Relaxed structures: amorphous SiO2/HfO2 with an oxide layer of 75% Cs and 25% Ba

Each slab has the added oxide between SiO2 below and HfO2 above. Learned potentials melted, quenched and relaxed it. DFT then relaxed only its middle, for up to 12 steps.

A slab (Ba2Cs6Hf24O101Si24), relaxed in r2SCAN:
157
Lattice="10.5 0 0 0 10.5 0 0 0 30" pbc="T T F"
O 3.835 1.949 5.121
O 5.42 7.312 5.12
O 4.566 9.791 5.203
O 7.179 9.641 5.282
O 4.214 4.76 5.368
O 2.009 0.063 5.555
O 0.617 8.298 5.612
O 9.753 10.49 5.613
O 0.619 5.64 5.747
O 2.869 7.014 5.659
Si 5.799 8.831 5.686
Si 3.579 0.453 5.764
Si 4.319 6.324 5.863
O 7.817 1.751 5.971
Si 3.627 3.347 5.967
Si 8.202 0.136 6.093
O 2.006 3.444 6.145
Si 0.658 9.84 6.109
Si 1.352 7.005 6.207
O 9.778 3.491 6.255
Si 0.667 4.243 6.577
Si 8.435 2.931 6.955
O 3.978 0.544 7.342
O 5.976 8.555 7.279
O 4.425 3.103 7.363
O 7.401 4.099 7.478
O 4.625 6.351 7.466
O 0.725 9.852 7.718
O 8.092 10.269 7.688
O 1.272 7.04 7.841
Si 4.677 1.736 8.201
O 0.771 4.534 8.176
O 8.822 2.155 8.322
Si 5.634 7.336 8.292
O 6.238 1.427 8.525
Si 7.788 0.97 8.736
O 6.863 6.361 8.742
Cs 9.139 7.949 8.708
Si 7.113 4.749 8.965
Si 1.314 5.866 8.992
Si 1.384 9.822 9.289
O 3.014 9.535 9.537
O 1.08 0.906 9.575
O 3.855 1.937 9.588
O 2.775 6.129 9.59
O 5.18 7.995 9.661
O 8.469 4.645 9.849
O 5.916 4.17 9.876
O 8.113 0.348 10.166
O 0.25 6.059 10.192
O 0.58 8.92 10.272
O 10.498 3.015 10.502
Si 4.038 8.768 10.563
Si 0.691 1.632 10.935
Si 3.373 2.7 10.94
O 2.724 4.149 10.865
Si 9.181 3.781 11.036
Si 3.053 5.883 11.21
Si 5.595 4.283 11.535
O 3.344 7.649 11.488
O 4.963 9.782 11.468
Si 8.396 0.984 11.643
O 8.188 2.595 11.562
O 2.154 1.804 11.692
O 4.737 2.902 11.849
O 4.578 5.562 11.751
Si 0.196 6.101 11.85
O 10.046 0.861 11.905
Ba 7.401 7.156 11.989
O 9.762 4.754 12.195
O 1.762 5.945 12.311
O 6.867 4.699 12.362
O 9.891 7.291 12.501
O 7.311 0.297 12.609
Si 5.772 10.036 12.921
Cs 1.409 9.201 13.113
O 6.236 8.639 13.57
O 4.874 0.39 13.904
Cs 3.138 2.68 14.497
Cs 8.47 3.469 14.736
Cs 4.197 6.921 14.834
O 5.798 2.975 15.539
Ba 5.715 0.24 16.282
O 8.893 1.615 17.029
O 7.256 4.972 17.121
Hf 5.551 3.795 17.171
O 3.859 4.946 17.201
O 3.974 8.797 17.184
Cs 8.956 8.618 17.41
O 4.358 2.024 17.633
O 1.806 7.007 18.725
O 7.197 0.18 18.778
Hf 8.473 1.789 18.814
O 6.801 3.175 18.825
O 1.782 3.343 18.825
Hf 2.924 5.207 18.921
Hf 7.988 5.216 18.945
O 7.013 6.974 18.912
Hf 3.297 8.525 18.91
O 2.362 10.463 19.041
Hf 3.241 1.857 19.201
O 9.667 6.236 19.309
O 9.289 3.657 19.586
O 4.165 6.611 19.656
O 4.153 3.825 19.815
O 10.174 1.322 19.902
O 10.197 8.884 20.003
O 4.903 9.001 20.021
O 4.788 1.398 20.416
Hf 0.555 3.276 20.424
Hf 0.563 7.094 20.36
Hf 5.938 7.177 20.458
Hf 0.899 10.337 20.503
Hf 6.268 10.402 20.478
Hf 5.862 3.191 20.598
O 1.575 5.143 20.808
O 6.864 5.126 20.821
O 7.289 1.706 21.031
O 1.946 1.76 21.01
O 2.055 8.608 20.993
O 7.215 8.695 21.076
O 0.73 3.413 22.635
O 5.976 3.429 22.633
O 0.734 6.917 22.636
O 5.979 6.919 22.634
O 0.727 10.422 22.629
O 5.978 10.417 22.626
O 3.255 3.423 22.833
O 8.504 3.423 22.828
O 3.257 6.92 22.829
O 8.509 6.917 22.823
O 3.255 10.422 22.821
O 8.501 10.418 22.832
Hf 2.139 1.671 23.115
Hf 7.392 1.671 23.115
Hf 2.142 5.171 23.121
Hf 7.388 5.172 23.118
Hf 2.142 8.672 23.113
Hf 7.391 8.666 23.114
Hf 4.726 3.423 24.219
Hf 9.976 3.418 24.217
Hf 4.727 6.922 24.219
Hf 9.975 6.917 24.216
Hf 4.725 10.421 24.209
Hf 9.978 10.418 24.214
O 0.769 1.666 24.589
O 3.578 1.67 24.64
O 6.018 1.673 24.582
O 8.829 1.672 24.642
O 0.768 5.167 24.59
O 3.578 5.175 24.65
O 6.019 5.174 24.593
O 8.828 5.171 24.645
O 0.769 8.673 24.583
O 3.578 8.675 24.64
O 6.019 8.672 24.586
O 8.829 8.664 24.642

A slab (Ba2Cs6Hf24O101Si24), relaxed in r2SCAN:
157
Lattice="10.5 0 0 0 10.5 0 0 0 30" pbc="T T F"
O 3.696 0.195 5.091
O 1.957 2.213 5.128
O 0.95 10.071 5.177
O 6.264 9.827 5.291
O 7.103 7.134 5.464
O 8.821 9.131 5.474
Si 2.177 0.62 5.551
O 6.562 4.452 5.559
O 1.336 4.87 5.645
O 9.173 5.46 5.554
O 0.394 7.495 5.806
Si 5.102 0.3 5.947
O 3.919 3.954 5.903
Si 7.304 8.705 5.919
Si 2.313 3.588 5.995
Si 7.601 5.665 6.001
Si 10.387 9.056 5.962
O 5.554 1.892 6.067
Si 0.138 5.901 6.155
Si 5.445 3.518 6.361
O 2.238 0.575 7.159
O 4.855 10.169 7.431
O 2.057 3.175 7.542
O 6.982 8.707 7.532
O 10.259 9.547 7.504
O 7.612 5.646 7.623
O 0.058 5.784 7.77
O 5.776 3.847 7.951
Si 1.889 1.726 8.227
O 4.657 7.613 8.336
Si 5.565 8.991 8.297
O 0.335 1.472 8.623
Si 6.919 4.729 8.755
O 2.22 6.914 8.844
Si 10.296 10.442 8.833
Si 0.919 5.973 9.109
O 2.88 1.369 9.427
O 8.828 0.172 9.539
O 8.126 3.908 9.486
Si 3.708 6.889 9.512
O 1.435 4.521 9.639
O 5.744 9.512 9.803
O 6.481 5.835 9.883
O 0.762 9.727 9.902
O 3.84 5.304 10.063
O 10.476 6.688 10.206
Si 2.618 4.458 10.761
O 3.801 7.705 10.896
Si 3.145 1.377 11.006
Si 8.511 0.674 11.062
Si 8.556 3.718 11.057
O 4.661 0.904 11.327
O 8.123 2.202 11.326
O 3.057 2.977 11.327
Si 5.679 10.116 11.299
Si 7.073 6.185 11.371
O 8.3 7.295 11.441
O 10.079 3.915 11.548
Si 0.69 10.02 11.496
Si 9.944 7.217 11.63
O 7.232 10.409 11.66
O 2.062 0.394 11.805
O 9.904 0.45 11.891
O 7.637 4.754 11.929
O 1.937 5.133 12.054
O 0.257 8.567 12.1
O 5.852 6.647 12.288
Si 4.501 7.624 12.407
O 5.177 9.135 12.458
Si 0.475 4.729 12.714
O 10.198 6.182 12.837
O 3.631 7.287 13.639
Cs 4.998 3.548 13.987
O 0.608 4.004 14.081
Cs 7.78 8.922 14.491
O 7.03 1.773 14.629
Ba 9.578 1.965 14.693
Cs 3.217 10.079 15.006
O 0.399 10.406 15.279
Cs 1.335 6.716 15.543
Cs 7.663 5.192 16.169
O 5.71 10.076 16.331
Hf 6.753 1.181 16.469
O 8.585 0.406 16.616
O 5.767 2.942 17.032
O 9.135 3.136 17.017
O 9.303 8.189 17.091
Hf 10.326 9.958 17.056
O 1.633 8.936 17.364
Cs 1.914 3.249 17.613
Ba 5.588 8.336 18.222
O 0.082 1.001 18.543
O 7.119 1.294 18.734
O 7.411 6.456 18.674
O 3.955 1.716 18.843
Hf 9.003 2.478 18.813
O 0.374 6.498 18.838
O 3.455 6.966 18.775
Hf 5.63 2.808 19.01
Hf 9.047 7.642 19.015
Hf 1.788 8.062 19.114
O 5.16 4.639 19.642
O 7.8 9.093 19.595
O 7.504 3.688 19.653
O 10.204 3.71 19.741
O 10.446 8.998 19.71
O 2.331 9.748 20.06
O 2.282 4.489 20.193
O 5.277 9.809 20.197
Hf 0.447 0.333 20.435
Hf 3.758 0.61 20.449
Hf 7.077 5.509 20.389
Hf 3.72 5.823 20.419
Hf 7.084 0.176 20.469
Hf 0.499 5.297 20.486
O 9.03 1.198 20.808
O 8.98 6.452 20.836
O 1.949 1.575 20.993
O 5.573 1.75 20.956
O 5.548 6.77 20.97
O 1.964 6.945 20.987
O 0.258 0.344 22.588
O 3.755 0.344 22.587
O 7.26 0.344 22.587
O 0.26 5.593 22.586
O 3.763 5.595 22.587
O 7.264 5.594 22.584
O 0.263 2.872 22.785
O 3.764 2.872 22.787
O 7.265 2.873 22.784
O 0.263 8.122 22.782
O 3.763 8.123 22.782
O 7.261 8.122 22.779
Hf 2.012 1.76 23.073
Hf 5.515 1.762 23.072
Hf 9.013 1.759 23.073
Hf 2.013 7.011 23.069
Hf 5.512 7.01 23.067
Hf 9.012 7.01 23.066
Hf 0.263 4.346 24.173
Hf 3.764 4.346 24.174
Hf 7.265 4.349 24.172
Hf 0.261 9.596 24.172
Hf 3.761 9.598 24.172
Hf 7.261 9.595 24.171
O 2.01 0.392 24.546
O 5.509 0.393 24.544
O 9.011 0.393 24.548
O 2.013 5.641 24.542
O 5.515 5.642 24.541
O 9.012 5.645 24.545
O 2.012 3.2 24.601
O 5.516 3.202 24.598
O 9.013 3.203 24.598
O 2.011 8.451 24.594
O 5.512 8.45 24.595
O 9.009 8.452 24.591

A slab (Ba2Cs6Hf24O101Si24), relaxed in r2SCAN:
157
Lattice="10.5 0 0 0 10.5 0 0 0 30" pbc="T T F"
O 8.274 3.358 5.045
O 6.327 1.685 5.126
O 5.627 4.313 5.36
O 10.084 5.055 5.454
O 4.597 10.316 5.486
O 1.891 0.118 5.585
Si 6.782 3.162 5.617
O 0.167 2.249 5.759
Si 9.652 3.538 5.901
O 1.067 7.062 5.907
O 9.02 7.674 5.926
O 9.786 10.264 5.886
O 7.184 9.766 5.988
Si 5.993 0.391 6.054
O 3.271 8.268 6.126
O 3.303 5.57 6.201
Si 3.222 9.884 6.206
Si 0.534 0.724 6.289
Si 10.114 6.482 6.264
Si 8.67 9.215 6.417
Si 4.653 4.762 6.626
Si 2.508 6.942 6.618
O 6.888 3.154 7.245
O 4.352 3.371 7.462
O 9.363 3.619 7.484
O 5.704 0.952 7.578
O 5.41 5.811 7.592
O 3.261 10.345 7.758
O 0.81 0.624 7.918
O 9.987 6.098 7.856
O 8.748 9.251 8.038
Si 5.638 2.513 8.051
O 2.224 7.022 8.211
Si 9.175 4.836 8.523
O 6.569 7.898 8.536
Si 2.168 0.381 8.808
O 7.698 5.417 8.787
Si 6.348 6.304 8.792
Si 7.716 8.807 9.209
O 5.786 2.65 9.638
Si 1.994 7.883 9.634
O 1.79 9.496 9.591
O 2.671 1.591 9.693
O 10.203 4.481 9.796
O 7.167 10.145 9.923
O 5.35 5.947 10.024
Cs 9.485 1.536 10.271
O 2.586 5.117 10.29
O 8.287 7.817 10.35
O 0.698 7.379 10.479
O 3.334 7.559 10.504
Si 3.88 6.058 10.743
Si 1.074 4.607 10.797
Si 2.557 1.953 11.32
Si 5.64 2.619 11.268
O 1.387 3.106 11.28
O 4.909 9.774 11.44
Si 6.39 10.21 11.403
O 4.067 2.563 11.712
O 6.543 1.337 11.789
O 6.291 3.956 11.905
Si 7.966 7.724 11.954
O 0.626 5.446 12.102
Si 0.486 7.083 12.118
O 2.069 0.794 12.233
O 4.327 5.724 12.274
O 6.918 6.556 12.338
O 7.401 9.233 12.327
O 9.421 7.412 12.57
Si 5.888 5.333 12.771
O 1.466 7.828 13.078
Ba 3.415 9.559 13.47
Cs 10.083 10.209 13.623
O 5.804 5.017 14.307
O 1.08 2.952 14.607
Ba 3.432 3.864 14.812
Cs 7.152 2.148 14.876
O 2.392 0.676 15.327
O 4.987 0.047 15.477
Si 1.239 1.826 15.721
O 8.608 9.187 15.848
Cs 8.891 5.933 15.964
O 10.434 0.992 16.126
Hf 3.867 0.89 16.749
O 2.122 2.525 16.95
O 4.864 2.645 16.876
Cs 5.68 8.027 16.883
Hf 8.987 0.01 17.197
Cs 1.82 8.069 17.329
O 8.27 1.903 17.504
O 3.72 10.029 18.21
O 7.451 6.695 18.489
O 10.261 6.874 18.531
O 7.514 9.654 18.518
O 0.025 4.274 18.598
O 3.519 4.536 18.6
O 10.185 9.603 18.555
O 7.043 3.988 18.797
Hf 1.819 3.242 18.897
Hf 5.173 3.162 18.876
Hf 8.939 2.954 19.054
O 0.4 1.823 19.247
Hf 8.788 7.988 19.157
O 3.315 2.009 19.482
O 5.706 1.377 19.57
Hf 3.723 0.139 20.131
O 5.267 6.659 20.082
Hf 7.055 0.1 20.23
Hf 7.017 5.598 20.173
Hf 0.107 5.7 20.19
O 1.899 6.713 20.155
Hf 10.48 0.178 20.263
O 8.649 1.399 20.295
Hf 3.585 5.702 20.32
O 1.858 9.926 20.594
O 1.765 4.192 20.704
O 5.247 4.164 20.704
O 8.854 4.23 20.691
O 8.794 6.748 20.677
O 5.331 9.559 20.738
O 8.841 9.397 20.764
O 0.06 0.173 22.367
O 3.569 0.169 22.366
O 7.07 0.173 22.368
O 0.062 5.425 22.373
O 3.569 5.42 22.371
O 7.07 5.424 22.372
O 0.072 2.897 22.565
O 3.572 2.894 22.562
O 7.074 2.896 22.567
O 0.07 8.146 22.565
O 3.571 8.143 22.564
O 7.072 8.145 22.568
Hf 1.822 9.257 22.849
Hf 1.822 4.009 22.853
Hf 5.322 4.009 22.853
Hf 8.822 4.014 22.856
Hf 5.323 9.258 22.85
Hf 8.821 9.263 22.853
Hf 3.572 1.422 23.949
Hf 0.071 1.424 23.951
Hf 7.073 1.423 23.953
Hf 0.07 6.675 23.956
Hf 3.572 6.672 23.953
Hf 7.073 6.673 23.957
O 1.819 0.128 24.319
O 5.321 0.127 24.321
O 8.82 0.129 24.329
O 1.82 5.379 24.324
O 5.322 5.378 24.326
O 8.819 5.38 24.335
O 1.823 2.569 24.378
O 5.321 2.568 24.379
O 8.823 2.571 24.38
O 1.822 7.821 24.379
O 5.321 7.821 24.381
O 8.823 7.822 24.382

A slab (Ba2Cs6Hf24O101Si24), relaxed in r2SCAN:
157
Lattice="10.5 0 0 0 10.5 0 0 0 31" pbc="T T F"
O 10.432 10.447 5.311
O 2.629 0.649 5.412
O 0.204 5.222 5.409
O 7.85 9.579 5.434
O 2.8 4.302 5.529
O 0.784 2.546 5.59
O 5.471 4.987 5.641
O 8.093 5.905 5.6
O 6.049 7.687 5.793
O 9.876 7.841 5.763
O 5.212 10.276 5.808
Si 1.084 0.961 5.893
Si 1.238 4.073 5.99
Si 9.383 9.387 6.004
O 4.524 2.376 6.124
Si 6.55 6.152 6.107
Si 9.622 6.257 6.11
Si 4.257 4.004 6.224
Si 6.425 9.243 6.192
Si 4.026 0.804 6.28
O 1.032 0.646 7.48
O 1.184 4.244 7.602
O 9.28 9.691 7.609
O 6.723 6.075 7.702
O 9.85 6.064 7.728
O 3.598 0.367 7.814
O 4.113 4.438 7.781
O 6.734 9.429 7.794
Si 2.177 0.593 8.603
O 7.815 1.216 8.648
Si 0.467 5.274 8.622
Si 8.024 10.09 8.558
O 5.628 2.714 8.928
Si 4.841 4.142 9.207
O 1.628 6.179 9.286
Si 6.638 6.445 9.324
O 1.503 9.834 9.428
Si 6.696 1.762 9.694
O 2.49 1.654 9.767
O 10.495 4.228 9.824
O 6.075 5.007 9.842
O 5.492 7.505 9.757
O 8.003 9.538 10.03
O 8.04 6.952 10.107
O 3.578 4.461 10.233
O 5.768 0.592 10.285
O 9.968 0.865 10.541
Si 2.519 5.69 10.575
Si 0.49 10.058 10.673
O 7.628 2.329 10.904
Si 8.562 8.315 10.898
O 10.2 8.642 10.923
O 3.264 6.966 11.14
Si 0.566 3.827 11.322
Si 4.768 7.637 11.251
Si 2.437 1.41 11.395
O 4.345 9.22 11.406
Si 9.01 1.757 11.566
Si 5.087 0.11 11.662
O 1.4 5.195 11.694
O 1.526 0.107 11.834
O 1.719 2.77 11.834
O 3.916 1.218 12.02
O 9.776 3.132 12.039
O 8.068 8.634 12.392
O 5.561 7.062 12.467
O 6.184 0.005 12.832
O 8.684 0.768 12.799
Si 7.708 10.015 13.286
Cs 5.214 3.896 13.525
Cs 1.488 7.874 13.79
O 7.789 9.645 14.794
Ba 5.845 7.824 14.87
Cs 1.193 3.17 15.34
O 6.136 5.542 15.405
O 0.96 5.936 15.521
O 3.87 3.763 16.041
O 3.978 0.65 16.332
O 3.466 6.645 16.257
Si 1.92 6.241 16.774
Hf 4.993 5.279 16.942
Cs 7.784 1.391 17.093
Cs 8.914 7.033 17.087
Hf 4.052 2.246 17.393
O 1.445 7.582 17.61
Ba 3.807 8.988 17.637
O 5.831 3.569 17.671
O 5.958 7.051 17.702
Cs 0.634 0.163 17.851
O 1.972 5.047 17.863
O 2.26 2.439 18.171
O 5.123 1.553 19.036
O 7.703 9.807 19.245
Hf 1.109 3.75 19.268
O 10.147 2.347 19.378
O 4.75 5.364 19.357
O 10.072 8.721 19.356
O 10.425 5.57 19.512
Hf 6.04 3.552 19.734
Hf 6.129 6.911 19.743
Hf 1.02 7.452 19.695
O 5.225 8.814 19.701
O 2.348 9.153 19.756
O 7.405 5.08 19.89
O 7.416 2.151 20.092
Hf 6.246 0.267 20.217
O 2.184 3.977 20.823
O 2.621 6.869 20.8
O 7.8 7.376 20.769
Hf 8.87 9.128 20.904
Hf 9.04 5.639 21.036
Hf 9.135 1.868 21.1
Hf 3.727 8.67 21.104
Hf 3.7 5.139 21.27
O 5.079 3.703 21.397
O 10.181 0.195 21.545
O 10.263 7.288 21.484
O 7.626 0.178 21.644
O 9.805 3.761 21.607
O 5.091 7.012 21.58
O 4.762 10.467 21.593
O 8.865 5.629 23.133
O 3.598 8.82 23.109
O 3.616 5.611 23.223
O 8.895 8.86 23.249
O 8.932 1.941 23.271
O 0.907 8.97 23.33
O 3.719 2.005 23.387
O 0.984 5.508 23.389
O 0.924 1.852 23.475
Hf 4.911 0.165 23.623
Hf 0.084 3.716 23.617
Hf 10.377 7.171 23.635
Hf 10.296 0.167 23.699
O 6.179 5.209 23.679
Hf 5.12 7.035 23.806
O 6.155 9.061 23.85
O 6.23 1.577 24.275
Hf 2.394 8.943 24.744
Hf 5.031 3.514 24.765
Hf 7.758 5.394 24.863
Hf 2.513 5.644 24.898
Hf 7.816 8.736 24.901
Hf 2.446 1.757 24.997
Hf 7.991 2.057 24.996
O 1.67 3.721 25.067
O 9.255 3.72 25.142
O 9.064 7.147 25.205
O 1.251 7.261 25.233
O 3.743 7.473 25.18
O 3.689 10.48 25.192
O 1.139 0.104 25.306
O 8.662 0.131 25.349
O 6.624 7.087 25.323
O 6.841 3.667 25.705
O 4.202 5 25.684
O 3.972 2.447 26.004

A slab (Ba2Cs6Hf24O101Si24), relaxed in r2SCAN:
157
Lattice="10.5 0 0 0 10.5 0 0 0 30" pbc="T T F"
O 8.019 7.15 5.048
O 6.321 9.27 5.154
O 5.318 6.712 5.3
O 4.869 4.063 5.441
O 8.17 0.663 5.504
Si 6.573 7.713 5.627
O 5.598 1.404 5.676
O 0.346 6.641 5.696
Si 6.651 0.181 5.941
O 3.066 2.214 5.854
O 2.818 5.676 5.947
Si 4.449 5.534 6.041
O 0.367 1.914 6.092
Si 9.285 6.987 6.087
Si 4.62 2.615 6.173
O 8.524 3.012 6.273
Si 9.27 1.555 6.369
O 1.88 10.378 6.419
Si 1.857 1.486 6.651
Si 1.638 6.504 6.697
O 9.398 8.479 6.739
O 8.886 5.684 6.969
O 2.342 7.92 7.017
O 6.735 7.722 7.246
Si 8.494 4.187 7.386
O 6.513 10.289 7.539
O 4.791 5.529 7.636
O 9.37 0.597 7.692
Si 1.972 9.331 7.652
O 4.869 2.918 7.775
Si 9.541 9.507 7.995
O 7.057 4.287 8.086
O 2.27 1.735 8.239
O 1.124 5.967 8.164
O 9.59 3.572 8.414
Si 5.484 4.293 8.431
Si 6.81 8.898 8.356
O 0.569 9.319 8.489
O 3.149 9.835 8.644
O 8.347 9.057 8.989
Si 2.97 0.792 9.4
O 5.882 8.586 9.616
Si 1.509 5.531 9.673
O 2.688 4.427 9.94
O 4.423 1.279 9.963
Si 9.368 4.089 9.963
O 5.591 4.715 9.975
O 8.262 5.284 10.119
O 0.229 4.827 10.418
O 1.895 6.901 10.407
O 1.976 0.786 10.701
O 8.831 2.846 10.86
Si 6.819 5.266 10.891
Si 5.726 8.187 11.223
Si 4.882 1.799 11.449
O 6.522 6.734 11.412
O 4.152 7.804 11.448
Si 3.058 4.106 11.523
Cs 9.436 10.362 11.613
O 6.482 1.76 11.675
O 4.469 3.354 11.65
Si 2.734 7.097 11.82
Si 7.721 2.769 12.123
O 2.011 3.015 12.165
O 7.079 4.285 12.17
O 6.331 9.203 12.245
Si 2.226 1.35 12.255
O 3.058 5.518 12.29
O 3.858 1.056 12.495
Cs 9.718 6.858 12.759
O 1.857 7.846 12.867
O 1.263 0.806 13.363
O 8.488 2.283 13.397
Cs 3.873 9.117 14.274
Ba 0.209 3.09 14.624
Cs 6.596 5.801 14.872
O 9.518 5.329 15.053
Cs 7.018 0.259 15.17
O 1.627 5.13 16.108
O 4.754 4.372 16.38
Cs 0.667 9.971 16.465
Hf 10.287 5.569 16.775
O 4.051 7.128 16.837
O 7.058 2.526 16.889
O 9.79 7.549 16.93
O 3.776 1.901 16.98
O 7.085 8.333 16.951
O 4.402 9.802 16.976
O 9.86 3.543 17.124
Hf 3.261 5.4 17.193
Hf 5.348 3.045 17.705
Si 3.962 0.563 17.845
Hf 5.344 8.182 17.9
Hf 8.509 2.734 18.286
Hf 8.406 7.678 18.354
O 9.082 0.857 18.518
O 9.041 5.738 18.619
O 2.568 0.286 18.709
O 1.956 6.006 18.706
O 5.25 1.008 18.797
O 6.292 6.591 18.825
O 4.121 4.446 18.939
O 6.686 3.678 19.226
O 9.84 8.63 19.511
O 4.561 8.845 19.645
O 7.291 9.177 19.566
O 1.939 3.106 19.937
O 9.344 3.238 20.081
Hf 5.817 5.251 20.154
Ba 1.94 8.324 20.225
Hf 9.061 10.341 20.209
Hf 2.419 4.944 20.324
Hf 2.206 1.299 20.395
Hf 5.752 10.271 20.429
Hf 9.319 5.059 20.516
O 0.463 0.53 20.907
O 7.445 0.799 21.008
O 0.63 5.869 20.979
O 7.555 5.882 21.024
O 4.015 6 20.994
O 4.015 0.828 21.056
O 2.26 4.687 22.63
O 5.755 4.689 22.632
O 9.264 4.691 22.632
O 2.255 9.938 22.624
O 5.765 9.939 22.625
O 9.259 9.941 22.625
O 2.264 1.967 22.813
O 5.758 1.967 22.818
O 9.261 1.966 22.818
O 2.261 7.213 22.822
O 5.76 7.215 22.82
O 9.258 7.216 22.82
Hf 0.511 0.847 23.105
Hf 4.01 0.849 23.104
Hf 7.509 0.85 23.106
Hf 0.509 6.097 23.115
Hf 4.01 6.096 23.115
Hf 7.509 6.099 23.112
Hf 2.262 3.431 24.211
Hf 5.759 3.432 24.213
Hf 9.263 3.432 24.211
Hf 2.26 8.682 24.209
Hf 5.761 8.684 24.209
Hf 9.26 8.687 24.21
O 0.513 2.282 24.631
O 4.01 2.279 24.638
O 7.509 2.285 24.634
O 0.514 4.725 24.589
O 4.005 4.723 24.588
O 7.51 4.726 24.583
O 0.508 7.535 24.637
O 4.012 7.533 24.641
O 7.508 7.536 24.638
O 0.509 9.977 24.58
O 4.007 9.973 24.571
O 7.512 9.979 24.581

A slab (Ba2Cs6Hf24O101Si24), relaxed in r2SCAN:
157
Lattice="10.5 0 0 0 10.5 0 0 0 30" pbc="T T F"
O 5.676 0.878 5
O 5.989 3.707 5.133
O 4.788 8.552 5.216
O 7.83 5.786 5.408
O 5.156 6.067 5.763
Si 5.198 10.013 5.819
Si 5.959 2.256 5.883
Si 6.423 5.077 5.909
O -0.001 6.681 5.855
O 2.629 6.923 5.895
Si 4.192 7.309 6.122
O 2.158 2.069 6.277
O 1.403 4.589 6.272
Si 8.938 6.659 6.263
O 8.448 8.192 6.256
O 8.978 0.225 6.491
O 7.445 2.252 6.506
O 3.774 10.405 6.489
Si 1.363 6.176 6.595
O 10.113 2.678 6.798
O 6.44 9.789 6.841
O 4.737 2.256 6.983
Si 1.163 3.161 6.959
Si 8.029 9.513 7.049
Si 3.377 1.341 7.073
Si 8.837 1.728 7.103
O 6.666 4.734 7.503
O 4.245 7.67 7.72
O 8.926 6.031 7.773
O 1.363 6.406 8.223
O 6.693 7.176 8.344
O 1.645 3.34 8.514
Si 7.486 5.762 8.457
O 2.813 1.052 8.57
O 8.643 1.626 8.711
O 8.263 9.516 8.659
Si 5.213 7.354 8.961
Si 8.11 0.387 9.637
Si 1.299 6.213 9.81
O 5.381 8.738 9.808
O 6.575 0.799 9.919
Si 1.14 3.435 10.021
O 7.87 5.251 9.956
O 4.587 6.288 10.036
Si 2.885 1.091 10.219
O 10.054 3.738 10.186
O 10.246 6.413 10.295
O 1.835 4.834 10.428
O 2.215 7.298 10.569
O 4.293 1.802 10.658
Si 9.333 5.1 10.688
O 1.67 2.133 10.772
O 2.563 10.218 10.913
O 8.901 0.179 10.961
Ba 0.322 9.257 11.056
Si 5.713 1.228 11.214
Si 3.553 6.684 11.359
Si 5.442 8.851 11.409
O 4.219 8.015 12.031
O 6.808 8.145 11.994
O 5.342 10.323 11.975
Cs 5.974 4.714 12.225
O 6.269 2.135 12.342
O 9.232 5.033 12.276
O 3.341 5.682 12.53
Si 7.476 7.964 13.427
O 8.921 8.721 13.494
Cs 8.586 1.514 13.844
Si 9.145 5.52 13.836
O 7.74 6.396 13.764
Cs 3.748 1.948 14.008
O 10.253 6.662 14.276
O 6.517 8.477 14.61
O 9.154 4.313 14.808
Si 9.834 8.19 14.802
Cs 3.576 7.91 14.885
O 0.597 9.092 15.047
O 8.701 8.141 15.994
Si 7.172 8.787 16.12
O 4.135 0.123 16.273
Cs 1.202 4.859 16.317
O 7.156 10.384 16.266
Cs 6.809 5.051 16.507
Ba 1.61 0.186 16.944
O 6.281 7.963 17.196
O 2.163 2.602 17.271
Hf 5.591 0.657 17.415
O 5.934 2.561 17.361
O 6.597 9.973 18.937
O 0.284 1.443 19.013
O 4.355 1.464 19.03
O 0.888 9.233 18.993
O 4.022 4.047 19.149
O 3.97 6.878 19.14
O 3.92 9.425 19.123
O 7.645 1.669 19.241
Hf 2.27 2.778 19.172
O 0.518 4.053 19.199
O 7.656 4.171 19.208
Hf 5.628 8.223 19.185
Hf 5.865 2.881 19.459
Hf 9.313 2.707 19.643
Hf 2.387 8.197 19.677
O 6.315 6.718 20.239
O 9.4 6.429 20.314
Hf 0.41 0.071 20.607
O 2.295 1.24 20.562
Hf 3.961 5.351 20.622
Hf 7.52 0.172 20.699
Hf 4.144 0.294 20.724
Hf 7.718 5.463 20.728
O 2.058 6.543 20.725
Hf 0.469 5.331 20.762
O 5.827 1.465 21.03
O 9.315 1.38 21.098
O 2.342 4.075 21.137
O 5.746 4.246 21.107
O 9.212 9.414 21.092
O 9.318 4.018 21.244
O 2.306 9.329 21.242
O 5.712 9.278 21.153
O 0.516 0.002 22.827
O 7.523 0.001 22.826
O 4.024 5.247 22.825
O 0.515 5.251 22.825
O 7.522 5.25 22.824
O 4.023 10.497 22.825
O 0.527 2.726 23.022
O 4.028 2.721 23.017
O 7.528 2.724 23.022
O 0.527 7.976 23.022
O 4.029 7.972 23.018
O 7.529 7.975 23.023
Hf 2.278 3.838 23.309
Hf 5.778 3.839 23.309
Hf 9.276 3.841 23.312
Hf 2.278 9.088 23.309
Hf 5.779 9.088 23.31
Hf 9.277 9.091 23.314
Hf 0.527 1.255 24.411
Hf 4.028 1.252 24.409
Hf 7.528 1.253 24.412
Hf 0.527 6.504 24.41
Hf 4.028 6.501 24.407
Hf 7.528 6.502 24.411
O 2.28 2.4 24.835
O 5.776 2.4 24.836
O 9.279 2.404 24.837
O 2.275 5.209 24.777
O 5.777 5.208 24.78
O 9.273 5.211 24.784
O 2.28 7.649 24.835
O 5.777 7.65 24.836
O 9.279 7.653 24.838
O 2.275 10.459 24.779
O 5.778 10.459 24.782
O 9.273 10.462 24.786
